Relaxed point defects in SnNbO4 (Cm)

Each is one defect in a periodic cell, named by the atoms that it adds and removes. Nearby atoms may have rearranged, and its site needn't be the most stable one. Unless it was free, the lattice is the bulk crystal's, which may come from another functional.

N in place of one O atom (NNb12O47Sn12, charge -1), loosely relaxed in r2SCAN:
72
Lattice="6.3296 -5.7474 6.2455 6.3296 5.7474 6.2455 -6.8898 -5.7474 6.2954" pbc="T T T"
O 1.145 -1.941 3.008
Nb 1.762 0.002 3.029
Sn -1.092 -1.901 3.217
O 3.575 0.001 3.791
O 1.595 -3.866 5.134
O -0.952 -1.851 5.245
O 1.6 0.002 5.194
O -2.815 -3.831 5.766
O 3.709 -1.917 5.78
O 3.715 1.916 5.78
Nb 3.498 -3.831 6.04
Nb 3.464 0 6.019
Sn -0.286 -3.853 6.242
Sn 6.347 -1.905 6.265
Sn -0.209 -0.001 6.296
Sn 6.345 1.899 6.262
O 4.746 -3.809 7.549
O 4.767 0.001 7.533
O 4.746 3.813 7.549
O -1.85 -5.751 7.56
N -4.483 -5.749 7.593
O 2.197 -3.828 7.616
O -1.884 -1.925 7.582
O 2.24 -0.004 7.629
O 0.886 -5.748 9.248
O 0.852 -1.916 9.212
O 7.461 0.001 9.181
O 7.474 -3.803 9.251
Nb 1.443 0 9.344
Nb 1.462 -7.666 9.368
O 5.892 -5.746 9.386
Nb 1.462 -3.829 9.368
Nb 8.052 -1.913 9.36
Sn 5.211 0.003 9.449
Nb 8.052 1.918 9.36
O -0.718 -7.657 9.485
Sn -1.378 -5.748 9.473
O -0.72 -3.838 9.489
Sn 5.238 -3.843 9.462
Sn -1.376 -1.922 9.485
O 5.865 -1.919 9.512
O 5.866 1.923 9.507
O 9.892 -1.918 10.035
O 9.891 1.917 10.034
O 3.283 -7.652 10.06
O 3.284 -3.845 10.059
O 3.268 0.002 10.058
O 1.305 -7.713 11.401
O 1.305 -3.786 11.401
O 7.926 -1.883 11.379
O 1.286 -0.004 11.351
O -1.256 -9.537 11.514
O -1.225 -5.753 11.503
O 5.377 -3.9 11.49
O -1.255 -1.958 11.515
O 5.446 0.002 11.463
O 3.384 -5.748 12.05
O 3.515 -1.919 12.006
O 10.037 -0.001 12.029
Nb 3.196 -7.667 12.332
Nb 3.195 -3.826 12.331
Nb 9.828 -1.916 12.285
Nb 3.155 0 12.341
Sn 6.043 -1.893 12.486
Sn -0.502 -0.002 12.541
O 4.444 -3.818 13.828
O 1.908 -7.674 13.886
O 1.906 -3.82 13.885
O 8.525 -1.927 13.862
O 7.182 -3.832 15.458
Sn 4.953 -3.824 15.731
O 5.576 -5.746 15.786

N in place of one O atom (NNb12O47Sn12, charge +1), loosely relaxed in r2SCAN:
72
Lattice="6.3296 -5.7474 6.2455 6.3296 5.7474 6.2455 -6.8898 -5.7474 6.2954" pbc="T T T"
O 1.124 -1.942 3.055
Sn -1.046 -1.936 3.174
Nb 1.739 -0.001 3.209
O 3.569 0.095 3.777
O 1.611 -3.751 5.163
O -1.001 -2.198 5.243
O 1.709 -0.263 5.252
O -3.219 -3.877 5.888
O 3.899 -1.955 5.868
O 3.818 1.931 5.897
Nb 3.501 -3.858 5.964
Sn -0.284 -0.089 6.115
Nb 3.566 -0.011 6.066
Sn -0.151 -3.937 6.303
Sn 6.283 -5.744 6.363
N -5.097 -5.807 7.519
O 5.077 -4.343 7.49
O -1.885 -2.05 7.545
O 5.06 4.332 7.488
O -2.215 -5.79 7.645
O 2.455 -3.751 7.637
O 4.812 -0.053 7.57
O 2.27 0.117 7.646
O 0.798 -5.741 9.036
O 0.891 -1.936 9.203
Nb 1.469 -7.649 9.308
Nb 1.477 -3.838 9.298
O 5.91 -1.919 9.275
Nb 8.088 -1.91 9.32
Nb 1.452 0.011 9.33
O 7.55 -0.015 9.335
O 5.881 1.874 9.29
Nb 8.075 1.903 9.301
O 7.483 -3.855 9.372
Sn 5.284 -3.842 9.43
Sn -1.368 -1.878 9.432
Sn -1.366 -5.733 9.452
Sn 5.186 -0.027 9.517
O -0.762 -7.672 9.708
O -0.743 -3.797 9.675
O 5.897 -5.758 9.927
O 3.337 -7.702 10.028
O 3.334 -3.837 10.014
O 9.913 -1.987 10.019
O 9.9 1.992 10
O 3.217 -0.031 10.177
O 1.388 -7.452 11.295
O 1.384 -4.049 11.281
O 1.014 0.085 11.302
O 7.945 -2.02 11.419
O -1.339 -9.911 11.473
O -1.221 -5.733 11.517
O 5.294 -3.524 11.483
O -1.303 -1.591 11.477
O 5.566 -0.031 11.499
O 9.719 -0.005 11.991
O 3.565 -5.757 12.116
O 3.009 -1.907 12.108
Nb 3.255 -7.732 12.241
Nb 3.276 -3.815 12.238
Nb 9.84 -1.897 12.234
Sn -0.484 -7.643 12.396
Sn -0.44 -3.846 12.4
Nb 2.79 -0.035 12.474
Sn 6.187 -1.86 12.569
O 1.825 -3.927 13.841
O 4.421 -3.649 13.797
O 1.835 -7.648 13.857
O 8.787 -1.978 13.897
O 5.62 -5.739 15.398
O 7.185 -3.777 15.459
Sn 4.961 -3.85 15.677

N in place of one O atom (NNb12O47Sn12, atomic moments summing to 0.8 μB), loosely relaxed in r2SCAN:
72
Lattice="6.3296 -5.7474 6.2455 6.3296 5.7474 6.2455 -6.8898 -5.7474 6.2954" pbc="T T T"
O 1.131 -1.949 2.936
Nb 1.767 -0.001 3.092
Sn -1.096 -1.914 3.184
N 3.49 -0.016 3.882
O 1.608 -3.96 5.076
O -0.945 -1.881 5.228
O 1.423 0.002 5.181
O -2.847 -3.801 5.872
O 3.474 1.93 5.942
Nb 3.519 -3.841 5.999
O 3.5 -1.939 5.951
Nb 3.373 -0.003 6.008
Sn -0.228 -3.853 6.214
O -1.849 -5.759 7.546
O 4.743 -3.889 7.525
O -1.737 -1.604 7.54
O 4.68 0.011 7.529
O 4.738 3.875 7.526
O -4.425 -5.73 7.619
O 2.161 -3.924 7.592
O 2.043 -0.023 7.627
O 7.464 0.002 9.088
O 7.461 -3.797 9.193
Nb 1.467 -7.654 9.339
O 0.907 -5.754 9.282
Nb 1.466 -3.851 9.337
O 0.843 -1.931 9.274
Nb 8.056 -1.916 9.323
Nb 8.056 1.918 9.32
O -0.714 -7.644 9.391
O -0.716 -3.866 9.384
Sn 5.235 -3.836 9.429
Nb 1.439 -0.007 9.405
Sn 5.209 0.001 9.417
Sn -1.462 -5.755 9.495
O 5.844 -5.749 9.473
Sn -1.367 -1.944 9.459
O 5.863 -1.912 9.522
O 5.866 1.913 9.531
O 3.283 -7.785 10.042
O 3.282 -3.714 10.039
O 9.9 -2.013 10.014
O 9.902 1.997 10.014
O 3.276 0.009 10.066
O 7.935 -1.77 11.323
O 1.325 -7.573 11.428
O 1.326 -3.934 11.427
O 1.353 -0.036 11.435
O -1.276 -9.396 11.507
O -1.226 -5.746 11.543
O 5.384 -3.869 11.472
O -1.28 -2.119 11.507
O 5.365 -0.002 11.461
O 3.561 -5.749 11.877
O 10.155 -0.006 11.938
O 3.491 -1.951 12.113
Nb 9.844 -1.917 12.245
Nb 3.194 -7.649 12.293
Nb 3.197 -3.846 12.29
Nb 3.219 -0.001 12.319
Sn 5.897 -5.747 12.433
Sn 6.099 -1.893 12.464
Sn -0.499 -7.607 12.586
Sn -0.493 -3.9 12.591
O 4.599 -4.154 13.784
O 8.488 -1.841 13.839
O 2.027 -7.675 13.882
O 2.037 -3.81 13.882
O 7.178 -3.834 15.524
Sn 4.963 -3.821 15.706
O 5.588 -5.756 16.022
Sn 5.752 -5.76 18.686

Ti in place of one Nb atom (Nb11O48Sn12Ti, charge +1), loosely relaxed in r2SCAN:
72
Lattice="6.3296 -5.7474 6.2455 6.3296 5.7474 6.2455 -6.8898 -5.7474 6.2954" pbc="T T T"
O 1.196 -1.87 3.083
Sn -0.998 -1.892 3.193
Ti 1.74 0.006 3.368
O 3.55 0.012 3.795
O 1.623 -3.739 5.176
O 1.689 -0.01 5.234
O -1.008 -2.215 5.256
O -3.288 -3.864 5.9
O 3.855 -1.936 5.903
O 3.849 1.95 5.906
Nb 3.503 -3.843 5.973
Nb 3.588 0.007 6.049
Sn -0.137 -3.912 6.323
Sn 6.262 -5.738 6.378
O -5.128 -5.741 7.543
O 5.111 -4.341 7.501
O 5.111 4.355 7.499
O 2.475 -3.767 7.65
O -1.89 -2.068 7.554
O 4.816 0.003 7.575
O -2.258 -5.741 7.652
O 2.266 0.016 7.652
O 0.806 -5.737 9.049
O 0.896 -1.943 9.231
Nb 1.489 -7.635 9.313
O 7.528 -3.868 9.336
Nb 1.491 -3.839 9.312
O 5.918 -1.908 9.281
Nb 8.093 -1.931 9.304
Nb 1.475 0.01 9.336
O 7.552 0.006 9.332
O 5.916 1.919 9.284
Nb 8.092 1.944 9.302
Sn 5.332 -3.844 9.44
Sn -1.356 -1.88 9.437
Sn -1.4 -5.736 9.459
Sn 5.228 0.005 9.516
O -0.744 -7.666 9.689
O -0.743 -3.806 9.687
O 3.359 -7.673 10.027
O 5.881 -5.741 9.991
O 3.359 -3.809 10.026
O 9.916 -1.983 10.013
O 9.915 1.997 10.011
O 3.226 0.006 10.199
O 1.4 -7.435 11.294
O 1.4 -4.039 11.294
O 7.953 -1.993 11.423
O 0.998 0.016 11.359
O -1.312 -9.879 11.481
O -1.226 -5.737 11.525
O 5.319 -3.513 11.502
O -1.307 -1.598 11.481
O 5.567 0.004 11.506
O 9.764 0.008 12
O 3.565 -5.739 12.138
O 3.028 -1.869 12.145
Nb 3.275 -7.701 12.241
Nb 3.278 -3.78 12.242
Nb 9.833 -1.888 12.222
Sn -0.453 -7.641 12.406
Sn 6.02 -5.746 12.356
Sn -0.448 -3.833 12.405
Nb 2.759 0.006 12.488
Sn 6.195 -1.823 12.571
O 1.838 -7.606 13.842
O 1.84 -3.882 13.842
O 4.439 -3.655 13.801
O 8.805 -1.962 13.896
O 5.639 -5.737 15.411
O 7.223 -3.783 15.479
Sn 4.975 -3.846 15.684

Ti in place of one Nb atom (Nb11O48Sn12Ti, atomic moments summing to 0.8 μB), loosely relaxed in r2SCAN:
72
Lattice="6.3296 -5.7474 6.2455 6.3296 5.7474 6.2455 -6.8898 -5.7474 6.2954" pbc="T T T"
Sn 0.065 -0.033 0.079
O 1.167 -1.903 2.912
Sn -1.063 -1.905 3.215
Ti 1.738 -0.002 3.151
O 3.558 0.014 3.747
O 1.596 -3.779 5.102
O 1.631 -0.046 5.071
O -0.954 -1.978 5.262
O 3.778 -1.933 5.781
O 3.665 1.933 5.832
O -2.822 -3.883 5.874
Nb 3.513 0.002 5.939
Nb 3.505 -3.851 6.005
Sn -0.263 -3.886 6.248
Sn -0.221 0 6.157
O -1.709 -6.048 7.518
O 4.753 -3.902 7.525
O 4.746 0.009 7.498
O 2.193 -3.788 7.602
O -1.873 -1.954 7.6
O 2.166 -0.047 7.559
O 4.659 3.886 7.576
O -4.358 -5.715 7.656
O 7.499 -3.862 9.211
O 7.48 0.009 9.198
O 0.875 -5.751 9.272
Nb 1.477 -3.833 9.346
O 0.881 -1.924 9.253
Nb 1.489 -0.007 9.302
Nb 8.059 1.941 9.338
Nb 1.466 -7.666 9.432
Sn -1.386 -5.76 9.448
Sn 5.263 -3.853 9.427
Nb 8.047 -1.951 9.35
O 5.875 -1.925 9.365
Sn 5.229 -0.001 9.405
O -0.729 -3.832 9.491
Sn -1.388 -1.91 9.511
O 5.879 1.918 9.464
O 5.899 -5.75 9.643
O -0.697 -7.675 9.705
O 3.296 -3.921 10.046
O 3.276 0.08 10.022
O 9.908 1.906 10.018
O 3.304 -7.657 10.081
O 9.856 -1.939 10.085
O 1.328 -3.758 11.415
O 7.805 -1.929 11.411
O 1.281 -0.078 11.406
O 5.459 -0.055 11.425
O -1.265 -9.734 11.506
O 1.362 -7.682 11.457
O -1.273 -5.672 11.493
O 5.385 -3.717 11.467
O -1.261 -1.859 11.534
O 3.523 -1.895 11.926
O 9.873 -0.016 12.043
O 3.527 -5.723 12.109
Nb 3.235 -7.671 12.343
Nb 3.188 -3.812 12.303
Nb 9.72 -1.912 12.33
Sn 5.88 -1.872 12.439
Nb 3.075 -0.012 12.372
Sn -0.573 -7.676 12.484
Sn -0.545 -3.805 12.54
O 4.568 -3.522 13.787
O 1.913 -7.649 13.902
O 1.991 -3.88 13.873
O 8.406 -1.937 13.872
O 7.216 -3.835 15.52
O 5.614 -5.753 15.595
Sn 4.969 -3.842 15.704

Ti in place of one Nb atom (Nb29O120Sn30Ti, charge -1), relaxed in r2SCAN:
180
Lattice="-6.8898 -9.579 6.2954 6.8898 -9.579 -6.2954 12.9393 0 6.2206" pbc="T T T"
Sn 6.922 -9.579 -6.25
O 9.283 -9.577 -4.931
O 8.078 -11.487 -3.304
O 8.078 -7.669 -3.305
Ti 8.627 -9.578 -3.156
Sn 5.824 -11.475 -3.087
O 6.478 -9.578 -3.061
Sn 12.351 -9.579 -3.1
Sn 5.824 -7.681 -3.087
O 3.852 -11.483 -2.493
O 10.407 -9.579 -2.518
O 3.852 -7.672 -2.493
O 8.479 -13.441 -1.157
O 8.473 -9.575 -1.174
O 8.479 -5.717 -1.157
O 1.866 -15.334 -1.144
O 1.874 -11.498 -1.142
O 5.93 -11.502 -1.054
O 12.512 -9.58 -1.084
O 1.874 -7.659 -1.142
O 5.93 -7.655 -1.054
O 1.866 -3.823 -1.144
O 3.999 -13.415 -0.499
O 10.617 -11.503 -0.51
O 4.002 -9.578 -0.49
O 17.212 -9.579 -0.54
O 10.621 -7.654 -0.512
O 3.999 -5.741 -0.5
Nb 10.362 -13.415 -0.254
Nb 10.337 -9.579 -0.305
Nb 10.362 -5.742 -0.254
Nb 3.756 -15.334 -0.223
Nb 3.764 -11.496 -0.229
Nb 3.764 -7.659 -0.228
Nb 3.756 -3.822 -0.223
Sn 0.019 -15.33 -0.003
Sn 6.625 -13.421 -0.026
Sn 0.019 -11.488 -0.006
Sn 13.219 -11.491 -0.046
Sn 6.653 -9.578 -0.048
Sn 0.02 -7.669 -0.006
Sn 13.217 -7.666 -0.046
Sn 6.626 -5.735 -0.026
Sn 0.019 -3.828 -0.003
O 11.638 -13.416 1.248
O 18.242 -11.502 1.226
O 11.617 -9.578 1.231
O 18.242 -7.658 1.226
O 11.638 -5.743 1.248
O 2.479 -15.31 1.339
O 5.026 -15.329 1.274
O 9.089 -13.415 1.323
O 2.478 -11.493 1.341
O 5.025 -11.512 1.273
O 15.694 -11.501 1.289
O 9.073 -9.579 1.309
O 2.478 -7.664 1.342
O 15.693 -7.657 1.289
O 5.025 -7.647 1.273
O 9.089 -5.746 1.322
O 2.478 -3.846 1.339
O 5.026 -3.831 1.274
O 7.755 -15.328 2.935
O 14.378 -13.41 2.913
O 7.758 -11.497 2.932
O 14.382 -9.579 2.908
O 7.758 -7.66 2.932
O 14.378 -5.748 2.913
O 7.756 -3.829 2.935
O 1.14 -13.412 2.959
Nb 14.962 -11.492 3.049
O 1.149 -9.578 2.955
Nb 14.963 -7.665 3.049
O 1.14 -5.745 2.959
Nb 8.329 -17.249 3.076
Nb 1.729 -15.367 3.098
Nb 8.335 -13.412 3.073
Nb 1.721 -11.501 3.092
Nb 8.337 -9.579 3.058
Sn 12.108 -9.578 3.136
Nb 1.721 -7.656 3.092
Nb 8.335 -5.746 3.073
Nb 1.73 -3.789 3.098
Nb 8.328 -1.909 3.076
O 6.149 -17.248 3.223
O -0.446 -15.333 3.24
Sn 5.506 -15.329 3.186
O 12.77 -15.324 3.187
Sn -1.09 -13.413 3.208
O 6.156 -13.411 3.216
Sn 12.119 -13.407 3.158
O -0.458 -11.491 3.232
Sn 5.502 -11.495 3.183
O 12.775 -11.492 3.181
Sn -1.121 -9.578 3.224
O 6.156 -9.579 3.206
O -0.458 -7.665 3.232
Sn 5.502 -7.662 3.184
O 12.775 -7.665 3.181
Sn 12.119 -5.751 3.158
Sn -1.09 -5.743 3.208
O 6.156 -5.745 3.217
O -0.446 -3.823 3.238
Sn 5.506 -3.827 3.185
O 12.77 -3.833 3.187
O 6.15 -1.909 3.22
O 10.161 -17.244 3.761
O 3.557 -15.337 3.79
O -3.051 -13.396 3.808
O 10.165 -13.405 3.761
O 3.551 -11.497 3.786
O -3.073 -9.578 3.825
O 10.16 -9.578 3.755
O 3.551 -7.659 3.787
O -3.051 -5.758 3.808
O 10.165 -5.751 3.76
O 3.557 -3.818 3.79
O 10.161 -1.912 3.761
O 8.192 -17.245 5.104
O 8.195 -13.41 5.104
O 1.581 -11.49 5.132
O -5.069 -9.579 5.147
O 8.195 -9.579 5.101
O 1.581 -7.666 5.132
O 8.195 -5.749 5.104
O 8.191 -1.914 5.104
O 12.252 -17.235 5.188
O 5.649 -15.321 5.214
O -0.967 -13.401 5.238
O 12.262 -13.41 5.186
O 5.65 -11.491 5.209
O -0.93 -9.578 5.238
O 12.257 -9.579 5.172
O 5.651 -7.667 5.209
O -0.967 -5.755 5.238
O 12.262 -5.749 5.186
O 5.649 -3.835 5.214
O 12.252 -1.923 5.188
O 10.331 -15.323 5.746
O 10.337 -11.494 5.748
O 10.337 -7.664 5.748
O 10.331 -3.835 5.746
O 3.735 -13.405 5.774
O -2.905 -11.477 5.823
O 3.73 -9.579 5.776
O -2.905 -7.679 5.822
O 3.736 -5.752 5.774
Nb 10.089 -17.242 6.019
Nb 10.087 -13.411 6.02
Nb 3.467 -11.493 6.046
Nb 10.082 -9.579 6.018
Nb 3.467 -7.664 6.046
Nb 10.087 -5.747 6.02
Nb 10.089 -1.916 6.018
Sn 6.34 -13.405 6.244
Nb -3.229 -9.578 6.163
Sn 6.35 -9.579 6.24
Sn 6.34 -5.752 6.244
Sn -0.275 -11.467 6.265
Sn -0.275 -7.688 6.265
O 11.354 -13.414 7.518
O 4.74 -11.502 7.543
O 11.351 -9.58 7.521
O 4.74 -7.656 7.544
O 11.354 -5.747 7.518
O 8.807 -13.412 7.586
O 2.193 -11.49 7.615
O -1.889 -9.579 7.582
O 8.803 -9.579 7.583
O 2.193 -7.669 7.616
O 8.807 -5.747 7.586
O 7.478 -11.496 9.2
O 0.864 -9.578 9.23
O 7.478 -7.661 9.2
Nb 8.061 -13.409 9.343
Nb 8.057 -9.579 9.344
Nb 8.061 -5.748 9.343
Sn 5.225 -11.495 9.455
O 5.872 -9.578 9.461
Sn 5.225 -7.662 9.455

Zr in place of one Nb atom (Nb11O48Sn12Zr, charge +1), loosely relaxed in r2SCAN:
72
Lattice="6.3296 -5.7474 6.2455 6.3296 5.7474 6.2455 -6.8898 -5.7474 6.2954" pbc="T T T"
O 1.156 -1.949 3.014
Sn -1.025 -1.904 3.18
Zr 1.809 0.004 3.238
O 3.681 -0.054 3.916
O 1.608 -3.744 5.176
O -1.014 -2.2 5.252
O 1.731 0.084 5.285
O -3.297 -3.855 5.877
O 3.894 1.947 5.926
Nb 3.51 -3.86 5.985
O 3.871 -1.958 5.956
Nb 3.619 -0.006 6.069
Sn 6.266 -5.758 6.321
Sn -0.161 -3.889 6.326
O -5.137 -5.741 7.421
O 5.085 -4.367 7.487
O 5.095 4.352 7.484
O -1.906 -2.117 7.553
O 4.886 0.018 7.575
O -2.355 -5.742 7.712
O 2.459 -3.787 7.653
O 2.323 -0.057 7.668
O 0.817 -5.759 9.042
O 7.48 -3.79 9.235
O 0.861 -1.966 9.199
Nb 1.486 -7.665 9.305
Nb 1.482 -3.852 9.314
O 5.871 -1.901 9.325
Nb 8.072 -1.903 9.31
Nb 1.433 -0.014 9.3
O 5.881 1.904 9.332
Nb 8.075 1.906 9.32
Sn 5.3 -3.844 9.422
Sn -1.375 -1.913 9.432
O 7.49 0.002 9.385
Sn -1.346 -5.765 9.469
Sn 5.187 0.002 9.531
O -0.728 -7.695 9.665
O -0.738 -3.83 9.668
O 3.349 -7.67 10.021
O 5.889 -5.747 9.971
O 3.347 -3.821 10.031
O 9.9 -2.023 10.014
O 9.906 2.012 10.025
O 3.2 0.003 10.172
O 1.393 -7.475 11.291
O 1.39 -4.038 11.3
O 1.027 -0.026 11.299
O 7.936 -2.006 11.414
O -1.315 -9.906 11.471
O 5.328 -3.56 11.499
O -1.323 -1.606 11.467
O -1.116 -5.76 11.556
O 5.384 -0.001 11.561
O 9.733 -0.007 11.978
O 3.564 -5.749 12.126
O 3.057 -1.895 12.128
Nb 3.274 -7.683 12.242
Nb 3.263 -3.802 12.249
Nb 9.837 -1.902 12.22
Sn 6.076 -5.722 12.341
Nb 2.848 0.006 12.381
Sn -0.42 -7.642 12.453
Sn -0.44 -3.873 12.458
Sn 6.169 -1.854 12.565
O 1.842 -7.516 13.848
O 4.432 -3.655 13.798
O 1.846 -3.964 13.857
O 8.793 -1.994 13.889
O 5.599 -5.759 15.416
O 7.207 -3.812 15.434
Sn 4.957 -3.862 15.68

Zr in place of one Nb atom (Nb11O48Sn12Zr, atomic moments summing to 0.8 μB), loosely relaxed in r2SCAN:
72
Lattice="6.3296 -5.7474 6.2455 6.3296 5.7474 6.2455 -6.8898 -5.7474 6.2954" pbc="T T T"
O 1.096 -1.966 2.902
Zr 1.73 -0.003 3.065
Sn -1.103 -1.919 3.193
O 3.642 -0.018 3.785
O 1.663 0.042 5.143
O 1.461 -3.786 5.167
O -0.952 -2.031 5.234
O -2.817 -3.834 5.666
O 3.842 1.932 5.799
O 3.723 -1.943 5.856
Nb 3.536 -0.004 5.951
Nb 3.381 -3.844 6.093
Sn -0.451 -3.86 6.234
Sn -0.209 -0.014 6.163
Sn 6.343 -1.946 6.273
Sn -6.77 -5.72 6.361
O -1.635 -5.423 7.518
O 4.797 -0.024 7.492
O 4.72 3.961 7.539
O -4.22 -5.835 7.556
O 4.64 -3.946 7.584
O 2.067 -3.787 7.633
O -1.778 -2.264 7.557
O 2.223 0.054 7.587
O 7.427 -3.781 9.075
O 7.448 -0.017 9.234
O 0.881 -5.738 9.278
O 0.861 -1.912 9.259
Nb 8.04 -1.924 9.346
Nb 1.462 0.005 9.291
Nb 1.465 -7.673 9.351
Nb 1.459 -3.818 9.445
Sn 5.206 -0.005 9.411
O 5.835 1.905 9.365
Nb 8.025 1.916 9.359
O -0.725 -7.675 9.497
Sn -1.341 -5.733 9.458
Sn 5.235 -3.841 9.468
Sn -1.378 -1.901 9.47
O 5.842 -1.915 9.519
O 5.837 -5.757 9.709
O -0.705 -3.805 9.78
O 9.895 -1.933 10.024
O 3.268 -0.104 10.018
O 3.276 -7.582 10.056
O 3.291 -3.842 10.087
O 9.844 1.961 10.094
O 7.919 -2.035 11.344
O 1.316 -7.751 11.428
O 1.305 0.058 11.375
O 5.403 0.069 11.441
O -1.267 -9.707 11.548
O -1.188 -5.842 11.517
O 1.366 -3.792 11.466
O 5.385 -3.803 11.517
O -1.293 -1.671 11.514
O 9.739 0.009 12.032
O 3.512 -5.778 12.107
O 3.553 -1.902 12.083
Nb 3.176 -7.679 12.314
Nb 9.835 -1.893 12.259
Nb 3.182 0.002 12.268
Nb 3.234 -3.836 12.361
Sn -0.573 -3.845 12.477
Sn 6.071 -1.903 12.49
O 1.989 -7.565 13.889
O 1.904 -3.907 13.915
O 4.443 -3.782 13.862
O 8.503 -1.995 13.855
O 7.197 -3.832 15.504
O 5.595 -5.742 15.575
Sn 4.927 -3.842 15.772

Zr in place of one Nb atom (Nb11O48Sn12Zr, charge -1), loosely relaxed in r2SCAN:
72
Lattice="6.3296 -5.7474 6.2455 6.3296 5.7474 6.2455 -6.8898 -5.7474 6.2954" pbc="T T T"
Sn 0.01 -0.002 0.021
O 1.145 -1.919 2.943
Nb 1.727 -0.001 3.086
Sn -1.095 -1.917 3.216
O 3.555 -0.005 3.747
O 1.592 -3.824 5.132
O 1.54 -0.001 5.086
O -0.974 -1.912 5.245
O 3.861 -1.993 5.718
O 3.864 1.987 5.716
O -2.896 -3.832 5.795
Zr 3.476 -0.004 6.025
Nb 3.472 -3.837 6.061
Sn 6.289 -1.909 6.248
Sn 6.288 1.904 6.246
Sn -0.262 -3.837 6.263
Sn -0.254 -0.002 6.265
O -4.39 -5.75 7.626
O -1.841 -5.747 7.56
O 2.174 -3.818 7.617
O 4.726 -3.849 7.562
O -1.87 -1.927 7.573
O 2.135 -0.003 7.647
O 4.793 -0.002 7.572
O 4.724 3.845 7.562
O 0.87 -5.748 9.22
O 7.476 -3.832 9.189
O 7.484 -0.002 9.215
O 0.866 -1.925 9.26
Nb 8.067 -1.914 9.337
Nb 8.067 1.913 9.336
Nb 1.445 -7.666 9.393
Nb 1.444 -3.83 9.394
Nb 1.447 -0.001 9.389
O -0.734 -7.667 9.488
Sn -1.38 -5.747 9.477
O 5.862 -5.748 9.481
O -0.735 -3.828 9.49
Sn 5.233 -3.832 9.461
Sn -1.382 -1.909 9.487
O 5.887 -1.923 9.525
Sn 5.229 0 9.46
O 5.888 1.921 9.524
O 9.885 -1.887 10.021
O 9.886 1.883 10.021
O 3.282 -7.67 10.058
O 3.281 -3.829 10.059
O 3.279 -0.003 10.075
O 1.304 -7.649 11.403
O 1.304 -3.847 11.403
O 7.922 -1.931 11.377
O 1.3 -0.003 11.425
O -1.194 -9.63 11.501
O -1.162 -5.751 11.487
O 5.353 -3.842 11.49
O -1.193 -1.869 11.501
O 5.377 -0.002 11.486
O 3.423 -5.75 12.045
O 3.434 -1.918 12.042
O 10.119 -0.003 11.988
Nb 3.203 -7.666 12.315
Nb 3.203 -3.832 12.315
Nb 9.802 -1.917 12.307
Nb 3.195 -0.001 12.318
Sn 6.068 -1.915 12.508
O 4.46 -3.821 13.818
O 1.919 -7.665 13.882
O 1.919 -3.839 13.883
O 8.502 -1.934 13.861
O 7.197 -3.825 15.507
O 5.609 -5.747 15.682
Sn 4.948 -3.837 15.732

Sb in place of one Sn atom (Nb12O48SbSn11, charge +1), loosely relaxed in r2SCAN:
72
Lattice="6.3296 -5.7474 6.2455 6.3296 5.7474 6.2455 -6.8898 -5.7474 6.2954" pbc="T T T"
O 1.14 -1.913 2.98
Nb 1.731 -0.002 3.133
Sn -1.081 -1.941 3.2
O 3.572 -0.004 3.783
O 1.586 -3.779 5.157
O -0.993 -2.037 5.237
O 1.636 -0.005 5.154
O -3.067 -3.843 5.832
O 3.848 -1.939 5.754
O 3.85 1.936 5.75
Nb 3.52 -0.004 6.016
Nb 3.443 -3.845 6.092
Sn -0.217 -3.843 6.307
O 4.786 -3.859 7.531
O -1.86 -1.966 7.547
O 4.785 3.854 7.529
O -4.487 -5.753 7.637
O -1.915 -5.749 7.598
O 2.217 -3.857 7.62
O 2.197 0.001 7.594
O 4.742 -0.001 7.552
O 0.808 -5.749 9.169
O 7.472 -3.839 9.227
O 0.899 -1.934 9.227
Nb 8.099 -1.914 9.336
Nb 1.472 -0.002 9.321
O 7.527 -0.001 9.275
Nb 8.099 1.911 9.336
Nb 1.436 -7.659 9.399
Nb 1.435 -3.841 9.4
Sn 5.245 -3.81 9.448
O 5.912 -1.895 9.404
O 5.915 1.891 9.405
Sn -1.372 -5.748 9.495
Sn -1.384 -1.895 9.453
Sn 5.224 -0.001 9.474
O -0.754 -7.688 9.621
O 5.874 -5.749 9.591
O -0.755 -3.808 9.618
O 3.288 -7.682 10.046
O 3.285 -3.828 10.047
O 9.91 -1.906 10.053
O 3.249 -0.003 10.091
O 9.911 1.903 10.053
O 1.326 -7.538 11.383
O 1.324 -3.953 11.383
O 7.913 -1.973 11.402
O 1.199 0 11.399
O -1.129 -9.798 11.472
O -1.238 -5.749 11.529
O 5.335 -3.714 11.483
O -1.13 -1.699 11.472
O 5.34 -0.005 11.506
O 10.054 -0.002 12.025
O 3.532 -5.75 12.065
O 3.262 -1.91 12.074
Nb 3.223 -7.673 12.28
Nb 3.222 -3.824 12.281
Nb 9.771 -1.909 12.336
Nb 3.175 -0.001 12.366
Sn -0.565 -7.66 12.512
Sn 6.025 -5.751 12.457
Sn -0.569 -3.837 12.514
Sb -0.519 -0.001 12.455
Sn 6.112 -1.911 12.554
O 4.467 -3.782 13.795
O 1.899 -7.652 13.88
O 1.898 -3.851 13.88
O 8.547 -1.893 13.867
O 5.639 -5.75 15.537
O 7.226 -3.816 15.474
Sn 4.949 -3.856 15.699
